Relaxed crystal structures

CaTiN2 (R-3m), relaxed in r2SCAN:
{"group": "R-3m", "cell": {"a": 3.124, "c": 16.347}, "sites": [["Ca", "3a", 0, 0, 0], ["Ti", "3b", 0, 0, 0.5], ["N", "6c", 0, 0, 0.235]]}

CaTiN2 (P2/c), relaxed in r2SCAN:
{"group": "P2/c", "cell": {"a": 5.731, "b": 3.158, "c": 5.445, "beta": 108.04}, "sites": [["Ca", "2e", 0, 0.229, 0.25], ["Ti", "2f", 0.5, 0.6958, 0.25], ["N", "4g", 0.293, 0.2756, 0.0126]]}
